Relaxed structures: Cmce Ga(100) on Fm-3m Li2O(111)

2 cells of Ga(100) on 7 of Li2O(111), with [011] along [2-31]; the film is strained by −2.2% and −4.8% in the plane and +4.0% along its normal. The learned potential PET-MAD placed the film on the substrate, for up to three pairs of terminations. DFT then relaxed up to 6 Å on each side of the interface, with the rest of the substrate held and the rest of the film rigid, and the same atoms of each slab alone.

The interface (Ga48Li98O49), relaxed in r2SCAN+rVV10:
195
Lattice="-1.6139 8.3859 0 -6.4555 -5.5906 0 0 0 44.8" pbc="T T F"
Li -6.454 -3.729 6.896
Li -4.84 -0.934 6.896
Li -1.612 -0.934 6.896
Li -6.454 1.861 6.896
Li -3.226 1.861 6.896
Li -4.84 4.656 6.896
Li -1.612 4.656 6.896
O -4.839 -2.797 7.523
O -6.453 -0.001 7.523
O -3.225 -0.001 7.523
O -8.067 2.794 7.523
O -4.839 2.794 7.523
O -1.611 2.794 7.523
O -3.225 5.589 7.523
Li -6.451 -1.863 8.181
Li -3.223 -1.863 8.181
Li -4.837 0.932 8.181
Li -1.61 0.932 8.181
Li -6.451 3.727 8.181
Li -3.223 3.727 8.181
Li -1.61 6.522 8.181
Li -4.841 -2.798 9.493
Li -6.455 -0.002 9.493
Li -3.227 -0.002 9.493
Li -4.841 2.793 9.493
Li -1.613 2.793 9.493
Li -3.227 5.588 9.493
Li -1.613 8.383 9.493
O -6.451 -1.864 10.15
O -3.223 -1.864 10.15
O -4.837 0.931 10.15
O -1.609 0.931 10.15
O -6.451 3.726 10.15
O -3.223 3.726 10.15
O -1.609 6.522 10.15
Li -6.454 -3.729 10.797
Li -4.84 -0.934 10.797
Li -1.613 -0.934 10.797
Li -6.454 1.862 10.797
Li -3.227 1.862 10.797
Li -4.84 4.657 10.797
Li -1.613 4.657 10.797
Li -6.455 -1.863 12.102
Li -3.228 -1.863 12.102
Li -4.842 0.932 12.102
Li -1.614 0.932 12.102
Li -6.455 3.727 12.102
Li -3.228 3.727 12.102
Li -1.614 6.522 12.102
O -6.455 -3.727 12.761
O -4.842 -0.932 12.761
O -1.614 -0.932 12.761
O -6.455 1.863 12.761
O -3.228 1.863 12.761
O -4.842 4.659 12.761
O -1.614 4.659 12.761
Li -4.842 -2.795 13.42
Li -6.455 0 13.42
Li -3.228 0 13.42
Li 0 0 13.42
Li -4.842 2.795 13.42
Li -1.614 2.795 13.42
Li -3.228 5.591 13.42
Li -6.455 -3.727 14.738
Li -4.842 -0.932 14.738
Li -1.614 -0.932 14.738
Li -6.455 1.863 14.738
Li -3.228 1.863 14.738
Li -4.842 4.659 14.738
Li -1.614 4.659 14.738
O -4.842 -2.795 15.397
O -6.455 0 15.397
O -3.228 0 15.397
O 0 0 15.397
O -4.842 2.795 15.397
O -1.614 2.795 15.397
O -3.228 5.591 15.397
Li -6.455 -1.863 16.055
Li -3.228 -1.863 16.055
Li -4.842 0.932 16.055
Li -1.614 0.932 16.055
Li -6.455 3.727 16.055
Li -3.228 3.727 16.055
Li -1.614 6.522 16.055
Li -4.842 -2.795 17.373
Li -6.455 0 17.373
Li -3.228 0 17.373
Li 0 0 17.373
Li -4.842 2.795 17.373
Li -1.614 2.795 17.373
Li -3.228 5.591 17.373
O -6.455 -1.863 18.032
O -3.228 -1.863 18.032
O -4.842 0.932 18.032
O -1.614 0.932 18.032
O -6.455 3.727 18.032
O -3.228 3.727 18.032
O -1.614 6.522 18.032
Li -6.455 -3.727 18.691
Li -4.842 -0.932 18.691
Li -1.614 -0.932 18.691
Li -6.455 1.863 18.691
Li -3.228 1.863 18.691
Li -4.842 4.659 18.691
Li -1.614 4.659 18.691
Li -6.464 -1.868 20.007
Li -3.223 -1.857 20.001
Li -4.842 0.924 20.005
Li -1.622 0.935 20.004
Li -6.445 3.726 19.995
Li -3.221 3.716 20.01
Li -1.609 6.526 20.003
O -6.459 1.861 20.621
O -1.615 4.65 20.618
O -6.428 -3.705 20.669
O -4.823 -0.945 20.709
O -1.625 -0.91 20.661
O -3.229 1.834 20.674
O -4.854 4.659 20.66
Li -6.45 -5.537 21.294
Li -4.822 -2.788 21.298
Li -6.449 -0.016 21.311
Li -3.239 -0.008 21.332
Li -4.84 2.765 21.306
Li -1.61 2.77 21.335
Li -3.237 5.59 21.285
Li -1.509 -0.916 22.616
Li -6.518 1.87 22.551
Li -4.814 4.566 22.648
Li -1.641 4.662 22.56
Li -6.417 -3.687 22.712
Li -3.238 1.873 22.718
Li -4.898 -0.942 22.786
O -6.439 -5.568 23.236
O -6.502 0.006 23.228
O -4.872 2.767 23.23
O -3.184 5.568 23.174
O -1.618 2.796 23.256
O -4.792 -2.787 23.531
O -3.214 -0.025 23.514
Li -2.984 -1.977 23.874
Li -5.098 1.047 23.988
Li -1.476 1.006 24.046
Li -3.198 3.72 24.029
Li -1.625 6.498 23.987
Li -6.751 -1.705 24.125
Li -6.454 3.519 24.109
Ga -4.635 -2.507 25.56
Ga -3.46 -0.191 25.551
Ga -4.621 4.187 26.514
Ga -4.851 1.686 26.579
Ga -2.101 4.582 26.571
Ga -6.834 -2.957 26.687
Ga -1.202 0.249 26.732
Ga -7.379 1.215 26.659
Ga -4.396 -3.796 28.746
Ga -5.893 0.588 28.801
Ga -3.404 1.152 28.759
Ga -1.959 3.113 28.846
Ga -3.527 5.141 28.766
Ga -5.917 -1.835 28.906
Ga -7.465 2.651 28.889
Ga -1.889 -0.84 28.975
Ga -4.616 -2.305 31.113
Ga -3.213 -0.352 31.137
Ga -0.706 0.268 31.137
Ga -7.193 1.012 31.084
Ga -4.723 1.677 31.069
Ga -0.658 2.683 31.114
Ga -4.702 4.074 31.06
Ga -2.236 4.725 31.08
Ga -5.937 -1.844 33.349
Ga -3.443 1.203 33.344
Ga -7.478 2.601 33.344
Ga -1.951 3.136 33.348
Ga -5.986 4.533 33.348
Ga -3.516 5.145 33.349
Ga -1.876 -0.804 33.352
Ga -5.911 0.593 33.352
Ga -4.717 -2.234 35.649
Ga -3.092 -0.422 35.648
Ga -7.127 0.976 35.648
Ga -0.754 2.682 35.646
Ga -4.789 4.08 35.646
Ga -2.296 4.754 35.649
Ga -0.598 0.25 35.654
Ga -4.633 1.647 35.654
Ga -4.559 -3.739 37.946
Ga -2.139 3.25 37.946
Ga -6.16 -1.843 37.955
Ga -1.665 -0.825 37.955
Ga -5.699 0.573 37.955
Ga -3.27 1.063 37.955
Ga -7.304 2.461 37.955
Ga -3.739 5.145 37.955

The strained slab of Cmce Ga(100) alone (Ga48), relaxed in r2SCAN+rVV10:
48
Lattice="-1.6139 8.3859 0 -6.4555 -5.5906 0 0 0 25.6" pbc="T T F"
Ga -6.927 -2.926 7.074
Ga -4.495 -2.425 7.073
Ga -3.322 -0.264 7.075
Ga -0.887 0.241 7.073
Ga -7.357 1.133 7.075
Ga -4.922 1.638 7.073
Ga -4.507 4.063 7.073
Ga -2.074 4.563 7.074
Ga -5.858 -1.859 9.389
Ga -1.944 -0.819 9.395
Ga -5.979 0.579 9.395
Ga -3.492 1.235 9.39
Ga -7.527 2.633 9.39
Ga -1.889 3.076 9.394
Ga -5.924 4.473 9.393
Ga -3.437 5.129 9.389
Ga -4.615 -2.309 11.678
Ga -3.189 -0.365 11.681
Ga -0.716 0.254 11.678
Ga -7.223 1.033 11.681
Ga -4.75 1.652 11.678
Ga -0.632 2.664 11.679
Ga -4.666 4.062 11.679
Ga -2.194 4.68 11.678
Ga -5.931 -1.852 13.934
Ga -1.87 -0.812 13.937
Ga -5.904 0.585 13.937
Ga -3.437 1.195 13.929
Ga -7.471 2.593 13.929
Ga -1.945 3.128 13.932
Ga -5.98 4.525 13.932
Ga -3.51 5.137 13.934
Ga -4.711 -2.242 16.234
Ga -3.086 -0.43 16.233
Ga -0.592 0.242 16.239
Ga -7.12 0.968 16.233
Ga -4.627 1.639 16.239
Ga -0.748 2.674 16.231
Ga -4.783 4.072 16.231
Ga -2.29 4.746 16.234
Ga -4.553 -3.747 18.531
Ga -6.153 -1.852 18.54
Ga -1.658 -0.833 18.54
Ga -5.693 0.565 18.54
Ga -3.263 1.055 18.54
Ga -7.298 2.453 18.54
Ga -2.132 3.241 18.531
Ga -3.733 5.137 18.54
